Relaxed structures from a DFT study of Ca on Cd's site at the I2 stacking fault on (0001) in CdS (P63mc)

They can include metastable forms and reference structures, such as a clean host or a free molecule. Learned potentials proposed many of the starting structures, and made any amorphous part.

A guest at one site (CaCd95S96), relaxed in r2SCAN:
192
Lattice="12.4917 -7.2121 0 0 14.4242 0 -2.082 -1.202 27.0713" pbc="T T T"
Cd 0 0 0
S 6.245 -3.604 2.542
S 10.411 -3.606 2.541
S -0.001 0 2.547
S 4.164 0 2.543
S 8.327 0 2.544
S 2.082 3.606 2.543
S 6.245 3.606 2.543
S 10.407 3.606 2.539
S 0.001 7.21 2.542
S 4.163 7.212 2.544
S 8.327 7.21 2.538
S 2.083 10.82 2.541
Cd 10.406 -6.01 3.371
Cd 4.163 -2.403 3.376
Cd 8.329 -2.406 3.371
Cd 2.083 1.202 3.376
Cd 6.245 1.202 3.376
Cd 10.412 1.203 3.37
Cd 0.001 4.807 3.376
Cd 4.164 4.807 3.376
Cd 8.327 4.807 3.375
Cd 2.081 8.416 3.371
Cd 6.248 8.415 3.37
Cd -0.002 12.016 3.371
S 10.402 -6.009 5.918
S 4.164 -2.404 5.924
S 8.33 -2.411 5.918
S 2.081 1.201 5.925
S 6.247 1.201 5.925
S 10.417 1.203 5.917
S 0 4.807 5.924
S 4.164 4.809 5.924
S 8.327 4.807 5.923
S 2.077 8.42 5.918
S 6.251 8.419 5.917
S -0.003 12.012 5.918
Cd -0.008 -0.005 6.733
Cd 8.336 -0.005 6.734
Cd 4.164 7.221 6.734
Cd 6.246 -3.604 6.758
Cd 10.412 -3.608 6.759
Cd 4.164 -0.001 6.758
Cd 2.081 3.606 6.758
Cd 6.246 3.606 6.758
Cd 10.407 3.604 6.759
Cd 0.002 7.211 6.758
Cd 8.325 7.21 6.759
Cd 2.082 10.821 6.759
S 6.247 -3.595 9.307
S 10.419 -3.613 9.307
S -0.026 -0.015 9.278
S 4.164 0.006 9.307
S 8.354 -0.016 9.279
S 2.088 3.602 9.307
S 6.24 3.602 9.306
S 10.4 3.599 9.307
S 0.01 7.207 9.307
S 4.164 7.242 9.279
S 8.318 7.207 9.307
S 2.081 10.829 9.307
Cd 10.401 -6.017 10.136
Cd 4.164 -2.396 10.145
Cd 8.337 -2.409 10.136
Cd 2.05 1.183 10.105
Cd 6.278 1.183 10.105
Cd 10.418 1.196 10.136
Cd 0.007 4.804 10.144
Cd 4.164 4.845 10.105
Cd 8.321 4.804 10.145
Cd 2.083 8.424 10.136
Cd 6.245 8.424 10.136
Cd -0.01 12.016 10.136
S 1.973 1.139 12.645
S 6.356 1.139 12.644
S 4.164 4.934 12.644
S 10.382 -6.025 12.685
S 4.164 -2.394 12.696
S 8.355 -2.421 12.685
S 10.438 1.187 12.685
S 0.009 4.803 12.696
S 8.319 4.803 12.696
S 2.081 8.446 12.685
S 6.247 8.446 12.685
S -0.027 12.003 12.685
Cd 8.328 -4.808 13.54
Cd 2.052 -1.235 13.525
Cd 6.277 -1.236 13.525
Cd 10.421 -1.208 13.534
Cd -0.044 2.394 13.525
Ca 4.165 2.404 13.533
Cd 8.372 2.394 13.525
Cd 10.399 6.004 13.534
Cd 2.069 6.053 13.525
Cd 6.26 6.053 13.525
Cd 0 9.616 13.541
Cd 4.164 9.629 13.534
S 8.328 -4.808 16.087
S 2.085 -1.203 16.079
S 6.244 -1.203 16.079
S 10.409 -1.201 16.084
S 0 2.407 16.079
S 8.328 2.407 16.079
S 2.08 6.009 16.079
S 6.249 6.008 16.079
S 10.412 6.011 16.084
S 0 9.616 16.087
S 4.164 9.615 16.084
S 4.164 2.404 16.22
Cd 6.246 -3.606 16.922
Cd 10.411 -3.606 16.922
Cd 0.004 0.002 16.918
Cd 8.325 0.002 16.918
Cd 10.409 3.607 16.922
Cd 0 7.211 16.922
Cd 4.164 7.208 16.918
Cd 8.328 7.212 16.922
Cd 2.083 10.819 16.922
Cd 4.164 -0.023 16.963
Cd 2.063 3.618 16.963
Cd 6.266 3.618 16.964
S 6.246 -3.607 19.47
S 10.409 -3.606 19.47
S 0.001 0.001 19.468
S 4.164 -0.014 19.504
S 8.328 0 19.468
S 2.069 3.614 19.504
S 6.258 3.613 19.504
S 10.411 3.607 19.47
S -0.001 7.213 19.47
S 4.164 7.212 19.468
S 8.329 7.213 19.47
S 2.082 10.817 19.47
Cd 8.328 -4.808 20.303
Cd 2.072 -1.208 20.317
Cd 6.256 -1.208 20.316
Cd 10.41 -1.201 20.302
Cd -0.01 2.399 20.317
Cd 4.164 2.404 20.293
Cd 8.339 2.399 20.317
Cd 2.081 6.022 20.316
Cd 6.247 6.022 20.317
Cd 10.411 6.011 20.302
Cd 0 9.616 20.303
Cd 4.164 9.616 20.302
S 4.163 2.404 22.848
S 8.328 -4.808 22.851
S 2.079 -1.203 22.862
S 6.249 -1.203 22.862
S 10.41 -1.202 22.851
S -0.003 2.402 22.862
S 8.331 2.402 22.862
S 2.082 6.014 22.862
S 6.246 6.014 22.862
S 10.41 6.01 22.85
S 0 9.616 22.851
S 4.164 9.617 22.851
Cd 6.246 -3.609 23.688
Cd 10.407 -3.604 23.687
Cd -0.003 -0.002 23.693
Cd 4.164 0.002 23.683
Cd 8.331 -0.002 23.692
Cd 2.084 3.605 23.683
Cd 6.244 3.605 23.681
Cd 10.413 3.608 23.688
Cd -0.002 7.214 23.688
Cd 4.164 7.216 23.692
Cd 8.331 7.214 23.688
Cd 2.082 10.816 23.687
S 6.246 -3.607 26.235
S 10.41 -3.606 26.234
S -0.001 -0.001 26.239
S 4.164 0 26.233
S 8.328 -0.001 26.238
S 2.082 3.606 26.233
S 6.244 3.605 26.23
S 10.41 3.607 26.235
S -0.001 7.212 26.235
S 4.163 7.213 26.238
S 8.329 7.212 26.235
S 2.082 10.818 26.234
Cd 4.163 -4.807 27.067
Cd 8.328 -4.808 27.065
Cd 2.083 -1.202 27.066
Cd 6.244 -1.202 27.067
Cd 0 2.405 27.066
Cd 4.163 2.404 27.066
Cd 8.326 2.405 27.062
Cd -2.081 6.009 27.067
Cd 2.081 6.009 27.067
Cd 6.246 6.008 27.062
Cd 0 9.617 27.065

A guest at one site (CaCd95S96), relaxed in r2SCAN:
192
Lattice="12.4917 -7.2121 0 0 14.4242 0 -2.082 -1.202 27.0713" pbc="T T T"
Cd 0.004 0.002 0.006
Cd 4.161 0.002 0.005
Cd 2.082 3.602 0.005
S 6.251 -3.607 2.534
S 10.407 -3.604 2.532
S 8.331 -0.003 2.535
S 6.25 3.608 2.531
S 10.406 3.605 2.535
S 0.002 7.216 2.534
S 4.163 7.215 2.535
S 8.326 7.208 2.535
S 2.083 10.814 2.532
S 0.007 0.003 2.556
S 4.158 0.003 2.555
S 2.082 3.599 2.555
Cd 10.404 -6.008 3.361
Cd 4.165 -2.411 3.361
Cd 8.329 -2.404 3.375
Cd 2.083 1.202 3.418
Cd 6.253 1.205 3.361
Cd 10.41 1.202 3.368
Cd -0.005 4.812 3.361
Cd 4.17 4.812 3.361
Cd 8.328 4.807 3.375
Cd 2.083 8.414 3.375
Cd 6.247 8.414 3.368
Cd 0 12.013 3.361
S 10.393 -6 5.908
S 4.164 -2.424 5.907
S 8.327 -2.403 5.922
S 6.263 1.212 5.907
S 10.41 1.202 5.914
S -0.016 4.817 5.908
S 4.182 4.817 5.907
S 8.33 4.809 5.923
S 2.083 8.412 5.922
S 6.246 8.414 5.914
S 0.001 12 5.907
S 2.082 1.202 5.976
Cd -0.038 -0.022 6.727
Cd 4.202 -0.022 6.725
Cd 2.083 3.649 6.726
Cd 6.249 -3.611 6.755
Cd 10.407 -3.604 6.763
Cd 8.333 0 6.755
Cd 6.25 3.608 6.763
Cd 10.408 3.602 6.755
Cd -0.002 7.216 6.755
Cd 4.167 7.216 6.755
Cd 8.324 7.212 6.755
Cd 2.083 10.814 6.762
S 6.274 -3.626 9.303
S 10.42 -3.611 9.312
S -0.126 -0.073 9.264
S 4.29 -0.073 9.262
S 8.36 -0.014 9.303
S 6.237 3.6 9.313
S 10.382 3.586 9.303
S 2.082 3.753 9.263
S -0.003 7.247 9.303
S 4.169 7.246 9.303
S 8.297 7.198 9.303
S 2.082 10.829 9.312
Cd 10.36 -6.018 10.144
Cd 4.196 -2.443 10.144
Cd 8.338 -2.41 10.144
Ca 2.083 1.203 10.085
Cd 6.296 1.193 10.144
Cd 8.318 4.802 10.144
Cd -0.018 4.856 10.145
Cd 4.183 4.856 10.144
Cd 2.083 8.425 10.144
Cd -0.031 11.98 10.144
Cd 10.41 1.202 10.16
Cd 6.247 8.415 10.16
S 10.41 -6.006 12.696
S 4.161 -2.407 12.696
S 8.327 -2.403 12.695
S 6.247 1.206 12.696
S 10.41 1.202 12.707
S -0.003 4.807 12.697
S 4.169 4.807 12.696
S 8.33 4.809 12.695
S 2.083 8.412 12.695
S 6.247 8.414 12.707
S 0.004 12.017 12.696
S 2.084 1.203 12.785
Cd 8.329 -4.805 13.537
Cd 6.243 -1.2 13.529
Cd 10.408 -1.204 13.538
Cd 8.328 2.407 13.537
Cd 2.083 6.007 13.529
Cd 6.249 6.009 13.538
Cd 10.414 6.012 13.528
Cd 0.004 9.615 13.537
Cd 4.162 9.616 13.537
Cd 2.082 -1.212 13.564
Cd -0.007 2.409 13.564
Cd 4.174 2.41 13.565
S 8.326 -4.805 16.086
S 2.082 -1.213 16.108
S 6.244 -1.201 16.08
S 10.407 -1.201 16.086
S -0.01 2.41 16.108
S 4.174 2.41 16.109
S 8.33 2.407 16.086
S 2.082 6.008 16.08
S 6.25 6.011 16.086
S 10.412 6.011 16.079
S 0.001 9.613 16.086
S 4.163 9.613 16.086
Cd 6.243 -3.604 16.921
Cd 10.399 -3.6 16.934
Cd -0.001 -0.001 16.926
Cd 4.165 -0.001 16.925
Cd 8.324 0.002 16.92
Cd 2.082 3.607 16.926
Cd 6.257 3.612 16.935
Cd 10.414 3.608 16.92
Cd 0 7.208 16.921
Cd 4.164 7.208 16.92
Cd 8.332 7.214 16.92
Cd 2.082 10.806 16.934
S 6.246 -3.606 19.47
S 10.407 -3.605 19.479
S -0.001 -0.001 19.474
S 4.164 -0.001 19.474
S 8.327 0 19.469
S 2.082 3.606 19.474
S 6.249 3.607 19.481
S 10.411 3.607 19.468
S 0 7.211 19.47
S 4.164 7.211 19.469
S 8.33 7.213 19.468
S 2.082 10.815 19.479
Cd 8.325 -4.81 20.306
Cd 2.082 -1.202 20.304
Cd 6.246 -1.202 20.304
Cd 10.409 -1.2 20.304
Cd 0 2.404 20.304
Cd 4.164 2.404 20.304
Cd 8.332 2.403 20.304
Cd 2.082 6.01 20.304
Cd 6.248 6.014 20.304
Cd 10.409 6.009 20.305
Cd -0.002 9.614 20.306
Cd 4.166 9.614 20.304
S 8.329 -4.81 22.854
S 2.081 -1.202 22.852
S 6.245 -1.201 22.851
S 10.41 -1.203 22.851
S 0 2.402 22.852
S 4.163 2.403 22.853
S 8.331 2.404 22.851
S 2.083 6.008 22.851
S 6.248 6.012 22.851
S 10.411 6.01 22.853
S 0 9.617 22.854
S 4.163 9.616 22.851
Cd 6.246 -3.606 23.679
Cd 10.412 -3.607 23.685
Cd 0 0 23.687
Cd 4.163 -0.001 23.686
Cd 8.328 0 23.682
Cd 2.081 3.605 23.686
Cd 6.247 3.606 23.676
Cd 10.41 3.608 23.688
Cd 0 7.212 23.679
Cd 4.164 7.212 23.681
Cd 8.33 7.211 23.688
Cd 2.082 10.82 23.685
S 6.246 -3.606 26.226
S 10.414 -3.608 26.233
S 0 0 26.235
S 4.161 -0.003 26.234
S 8.328 0 26.229
S 2.078 3.604 26.234
S 6.246 3.606 26.224
S 10.41 3.61 26.236
S 0 7.211 26.226
S 4.164 7.212 26.228
S 8.332 7.209 26.236
S 2.083 10.822 26.233
Cd 4.165 -4.808 27.058
Cd 8.327 -4.807 27.056
Cd 6.247 -1.203 27.059
Cd 4.166 2.404 27.055
Cd 8.326 2.404 27.059
Cd -2.081 6.01 27.059
Cd 2.082 6.01 27.059
Cd 6.245 6.008 27.059
Cd 0.001 9.614 27.056

A guest at one site (CaCd95S96), relaxed in r2SCAN:
192
Lattice="12.4917 -7.2121 0 0 14.4242 0 -2.082 -1.202 27.0713" pbc="T T T"
Cd 6.249 -3.608 0.001
Cd 10.407 -3.604 0.004
Cd 8.331 -0.002 -0.002
Cd 6.25 3.608 0.005
Cd 10.407 3.605 0
Cd 0 7.215 0.001
Cd 4.164 7.215 -0.002
Cd 8.325 7.21 0
Cd 2.082 10.814 0.004
S 6.248 -3.607 2.548
S 0.001 0 2.542
S 4.164 0 2.543
S 8.329 -0.001 2.545
S 2.082 3.606 2.543
S 10.409 3.606 2.547
S 0.001 7.214 2.548
S 4.164 7.213 2.545
S 8.327 7.211 2.547
S 10.41 -3.605 2.55
S 6.247 3.606 2.551
S 2.083 10.818 2.55
Cd 10.411 -6.012 3.376
Cd 4.166 -2.403 3.378
Cd 8.328 -2.403 3.38
Cd 2.082 1.202 3.375
Cd 6.246 1.2 3.376
Cd 10.409 1.202 3.379
Cd 0.002 4.809 3.378
Cd 4.162 4.809 3.376
Cd 8.328 4.808 3.383
Cd 2.084 8.414 3.38
Cd 6.246 8.413 3.379
Cd 0 12.022 3.376
S 10.411 -6.011 5.924
S 4.166 -2.405 5.926
S 8.33 -2.402 5.927
S 2.082 1.202 5.923
S 6.248 1.199 5.924
S 10.408 1.202 5.926
S 0.001 4.81 5.926
S 4.163 4.81 5.923
S 8.327 4.807 5.93
S 2.085 8.414 5.927
S 6.245 8.412 5.926
S 0 12.021 5.924
Cd 6.25 -3.608 6.754
Cd 10.411 -3.607 6.755
Cd 0.001 0 6.759
Cd 4.164 0.001 6.755
Cd 8.328 0.001 6.765
Cd 2.083 3.605 6.755
Cd 6.242 3.603 6.752
Cd 10.412 3.606 6.757
Cd 0 7.216 6.753
Cd 4.165 7.211 6.765
Cd 8.329 7.213 6.757
Cd 2.082 10.819 6.755
S 6.257 -3.612 9.3
S 10.412 -3.608 9.303
S 0.001 0 9.306
S 4.163 0 9.303
S 8.329 0 9.313
S 2.082 3.605 9.303
S 6.236 3.6 9.299
S 10.411 3.607 9.304
S 0.001 7.224 9.3
S 4.165 7.212 9.313
S 8.33 7.212 9.304
S 2.082 10.82 9.303
Cd 10.411 -6.01 10.139
Cd 4.174 -2.409 10.115
Cd 8.333 -2.406 10.141
Cd 2.083 1.202 10.138
Cd 6.243 1.199 10.141
Cd 10.41 1.206 10.142
Cd 0.001 4.818 10.115
Cd 4.161 4.806 10.141
Cd 8.319 4.802 10.115
Cd 2.083 8.419 10.141
Cd 6.25 8.411 10.142
Cd 0.001 12.02 10.139
S 10.416 -6.013 12.688
S 4.19 -2.419 12.661
S 8.339 -2.41 12.69
S 2.077 1.199 12.688
S 6.236 1.196 12.691
S 10.411 1.214 12.691
S 0.001 4.837 12.661
S 4.154 4.802 12.691
S 8.303 4.793 12.661
S 2.083 8.426 12.69
S 6.257 8.408 12.691
S 0.001 12.026 12.688
Cd 8.336 -4.813 13.535
Cd 2.114 -1.22 13.491
Cd 6.255 -1.209 13.521
Cd 10.412 -1.192 13.522
Cd 0.001 2.44 13.491
Cd 4.157 2.399 13.535
Cd 8.319 2.4 13.521
Cd 2.081 6.02 13.521
Cd 6.238 6.003 13.521
Cd 10.379 5.992 13.491
Cd 0.001 9.625 13.535
Cd 4.174 9.612 13.521
S 2.191 -1.265 16.031
S 0 2.529 16.03
S 10.302 5.947 16.03
S 8.34 -4.815 16.086
S 6.276 -1.219 16.07
S 10.41 -1.168 16.071
S 4.152 2.397 16.086
S 8.3 2.386 16.07
S 2.083 6.044 16.07
S 6.217 5.994 16.071
S 0.001 9.63 16.086
S 4.193 9.598 16.07
Cd 6.259 -3.614 16.922
Cd 10.4 -3.56 16.913
Ca 0.001 0 16.924
Cd 4.209 -0.014 16.913
Cd 8.328 0 16.928
Cd 6.234 3.599 16.922
Cd 10.376 3.574 16.913
Cd 2.093 3.652 16.913
Cd 0.001 7.226 16.922
Cd 4.164 7.212 16.928
Cd 8.284 7.198 16.913
Cd 2.117 10.786 16.913
S 6.247 -3.607 19.47
S 10.412 -3.605 19.465
S 4.164 -0.003 19.465
S 8.328 0 19.474
S 2.08 3.607 19.466
S 6.246 3.605 19.47
S 10.408 3.607 19.465
S 0 7.213 19.47
S 4.164 7.212 19.474
S 8.328 7.209 19.465
S 2.085 10.819 19.465
S 0.001 0 19.607
Cd 8.331 -4.81 20.3
Cd 2.103 -1.214 20.346
Cd 6.246 -1.202 20.305
Cd 10.411 -1.203 20.305
Cd 0 2.427 20.345
Cd 4.162 2.402 20.3
Cd 8.329 2.404 20.305
Cd 2.082 6.009 20.305
Cd 6.247 6.01 20.305
Cd 10.39 5.998 20.346
Cd 0 9.619 20.3
Cd 4.164 9.616 20.305
S 8.329 -4.808 22.851
S 2.095 -1.21 22.887
S 6.247 -1.202 22.853
S 10.41 -1.201 22.853
S 0 2.419 22.887
S 4.164 2.404 22.85
S 8.327 2.403 22.853
S 2.083 6.011 22.853
S 6.245 6.01 22.853
S 10.397 6.003 22.887
S 0 9.617 22.851
S 4.165 9.615 22.853
Cd 6.247 -3.607 23.685
Cd 10.4 -3.6 23.7
Cd 0 0 23.676
Cd 4.175 0.005 23.7
Cd 8.328 0 23.686
Cd 2.092 3.612 23.7
Cd 6.245 3.605 23.685
Cd 10.409 3.594 23.7
Cd 0 7.213 23.685
Cd 4.164 7.212 23.686
Cd 8.318 7.217 23.7
Cd 2.083 10.806 23.7
S 6.246 -3.606 26.234
S 10.407 -3.604 26.245
S 0 0 26.231
S 4.167 0.002 26.245
S 8.328 0 26.234
S 2.086 3.607 26.245
S 6.246 3.606 26.234
S 10.41 3.602 26.245
S 0 7.212 26.234
S 4.165 7.212 26.234
S 8.325 7.214 26.245
S 2.082 10.814 26.245
Cd -2.08 -1.201 27.064
Cd 2.08 -1.201 27.065
Cd 0 2.402 27.065

A guest at one site (CaCd95S96), relaxed in r2SCAN:
192
Lattice="12.4917 -7.2121 0 0 14.4242 0 -2.082 -1.202 27.0713" pbc="T T T"
Cd 6.246 -3.605 0.002
Cd 4.176 -0.007 0.028
Cd 8.327 -0.001 0.003
Cd 2.082 3.62 0.028
Cd 10.41 3.607 0.002
Cd 0.002 7.212 0.002
Cd 4.163 7.212 0.003
Cd 8.329 7.211 0.002
Cd 12.48 7.205 0.028
S 10.411 -3.606 2.547
S 6.246 3.606 2.547
S 10.409 3.606 2.55
S 8.327 7.212 2.55
S 2.082 10.819 2.547
S 6.247 -3.606 2.55
S -0.009 -0.005 2.572
S 4.174 -0.005 2.572
S 8.329 -0.001 2.551
S 2.082 3.617 2.572
S 0.001 7.213 2.55
S 4.164 7.214 2.551
Cd 10.403 -6.006 3.391
Cd 4.165 -2.412 3.391
Cd 8.329 -2.405 3.383
Cd 2.082 1.202 3.372
Cd 6.253 1.206 3.391
Cd 10.41 1.202 3.382
Cd -0.006 4.813 3.391
Cd 4.171 4.812 3.391
Cd 8.327 4.808 3.382
Cd 2.082 8.416 3.383
Cd 6.247 8.414 3.382
Cd 0 12.012 3.391
S 10.408 -6.009 5.938
S 4.164 -2.406 5.937
S 8.328 -2.405 5.931
S 2.082 1.202 5.926
S 6.248 1.204 5.938
S 10.411 1.203 5.931
S -0.002 4.809 5.938
S 4.167 4.809 5.938
S 8.329 4.809 5.93
S 2.082 8.415 5.931
S 6.247 8.415 5.931
S 0.001 12.018 5.938
Cd 6.247 -3.607 6.766
Cd 10.408 -3.605 6.77
Cd 0.002 0.001 6.762
Cd 4.162 0.001 6.761
Cd 8.33 -0.001 6.763
Cd 2.082 3.604 6.761
Cd 6.249 3.608 6.769
Cd 10.409 3.606 6.767
Cd 0 7.213 6.766
Cd 4.164 7.214 6.763
Cd 8.327 7.211 6.767
Cd 2.082 10.816 6.77
S 6.245 -3.605 9.314
S 10.41 -3.607 9.316
S 0.001 0 9.312
S 4.163 0.001 9.311
S 8.329 0 9.31
S 2.083 3.604 9.311
S 6.25 3.608 9.316
S 10.411 3.607 9.314
S 0.001 7.21 9.314
S 4.164 7.213 9.31
S 8.329 7.212 9.314
S 2.081 10.819 9.316
Cd 10.412 -6.012 10.147
Cd 4.163 -2.401 10.145
Cd 8.328 -2.404 10.142
Cd 2.082 1.202 10.146
Cd 6.246 1.201 10.138
Cd 10.411 1.202 10.141
Cd 0.002 4.805 10.145
Cd 4.164 4.809 10.138
Cd 8.331 4.81 10.149
Cd 2.083 8.414 10.142
Cd 6.246 8.415 10.141
Cd 0 12.023 10.146
S 10.412 -6.011 12.696
S 4.16 -2.401 12.695
S 8.329 -2.403 12.689
S 2.081 1.201 12.695
S 6.247 1.201 12.687
S 10.409 1.202 12.689
S 0.001 4.803 12.695
S 4.164 4.809 12.687
S 8.333 4.811 12.697
S 2.084 8.414 12.69
S 6.246 8.413 12.689
S 0.001 12.022 12.696
Cd 8.327 -4.807 13.52
Cd 2.079 -1.2 13.539
Cd 6.246 -1.203 13.523
Cd 10.412 -1.202 13.522
Cd 0.001 2.4 13.539
Cd 4.166 2.405 13.519
Cd 8.327 2.404 13.522
Cd 2.082 6.01 13.523
Cd 6.246 6.009 13.522
Cd 10.414 6.012 13.54
Cd 0.001 9.615 13.52
Cd 4.166 9.617 13.522
S 8.326 -4.806 16.067
S 2.077 -1.199 16.089
S 6.249 -1.204 16.071
S 10.412 -1.199 16.07
S 0.001 2.398 16.089
S 4.168 2.406 16.066
S 8.325 2.403 16.07
S 2.081 6.013 16.07
S 6.244 6.007 16.07
S 10.416 6.013 16.091
S 0.001 9.613 16.067
S 4.168 9.616 16.07
Cd 6.247 -3.606 16.914
Cd 10.405 -3.603 16.901
Cd 4.17 0.003 16.901
Cd 8.329 0 16.907
Cd 2.088 3.61 16.901
Cd 6.246 3.606 16.913
Cd 10.41 3.599 16.901
Cd 0.001 7.213 16.913
Cd 4.164 7.212 16.907
Cd 8.322 7.215 16.901
Cd 2.083 10.812 16.901
Cd 0.001 0 16.954
S 10.393 -3.597 19.448
S 4.18 0.011 19.447
S 2.1 3.615 19.448
S 10.411 3.587 19.448
S 8.312 7.223 19.448
S 2.081 10.799 19.448
S 6.245 -3.605 19.461
S 0.001 0 19.511
S 8.328 0 19.453
S 6.247 3.607 19.461
S 0.001 7.211 19.461
S 4.164 7.212 19.453
Cd 8.325 -4.806 20.305
Cd 2.119 -1.223 20.266
Cd 6.251 -1.202 20.292
Cd 10.408 -1.198 20.292
Cd 0.001 2.445 20.265
Cd 4.168 2.406 20.305
Cd 8.326 2.4 20.292
Cd 2.085 6.014 20.292
Cd 6.242 6.01 20.292
Cd 10.374 5.989 20.265
Cd 0.001 9.612 20.305
Cd 4.166 9.612 20.292
S 2.206 -1.273 22.803
S 6.278 -1.217 22.84
S 10.407 -1.166 22.84
S 8.299 2.384 22.84
S 0 2.548 22.802
S 10.286 5.938 22.802
S 2.086 6.045 22.84
S 6.214 5.995 22.84
S 4.193 9.596 22.84
S 8.339 -4.814 22.855
S 4.153 2.398 22.855
S 0 9.629 22.854
Ca 0 0 23.636
Cd 6.256 -3.612 23.686
Cd 10.395 -3.556 23.683
Cd 4.215 -0.011 23.684
Cd 8.328 0 23.699
Cd 6.236 3.6 23.686
Cd 10.375 3.568 23.683
Cd 2.098 3.656 23.684
Cd 0 7.223 23.686
Cd 4.164 7.212 23.699
Cd 8.277 7.201 23.683
Cd 2.117 10.78 23.684
S 6.246 -3.606 26.235
S 10.411 -3.604 26.234
S 4.165 -0.001 26.234
S 8.328 0 26.244
S 2.082 3.608 26.235
S 6.246 3.606 26.235
S 10.408 3.606 26.234
S 0 7.212 26.235
S 4.164 7.212 26.244
S 8.327 7.211 26.234
S 2.084 10.818 26.235
S 0 0 26.331
Cd 8.329 -4.808 27.068
Cd 4.164 2.404 27.068
Cd 0 9.617 27.068
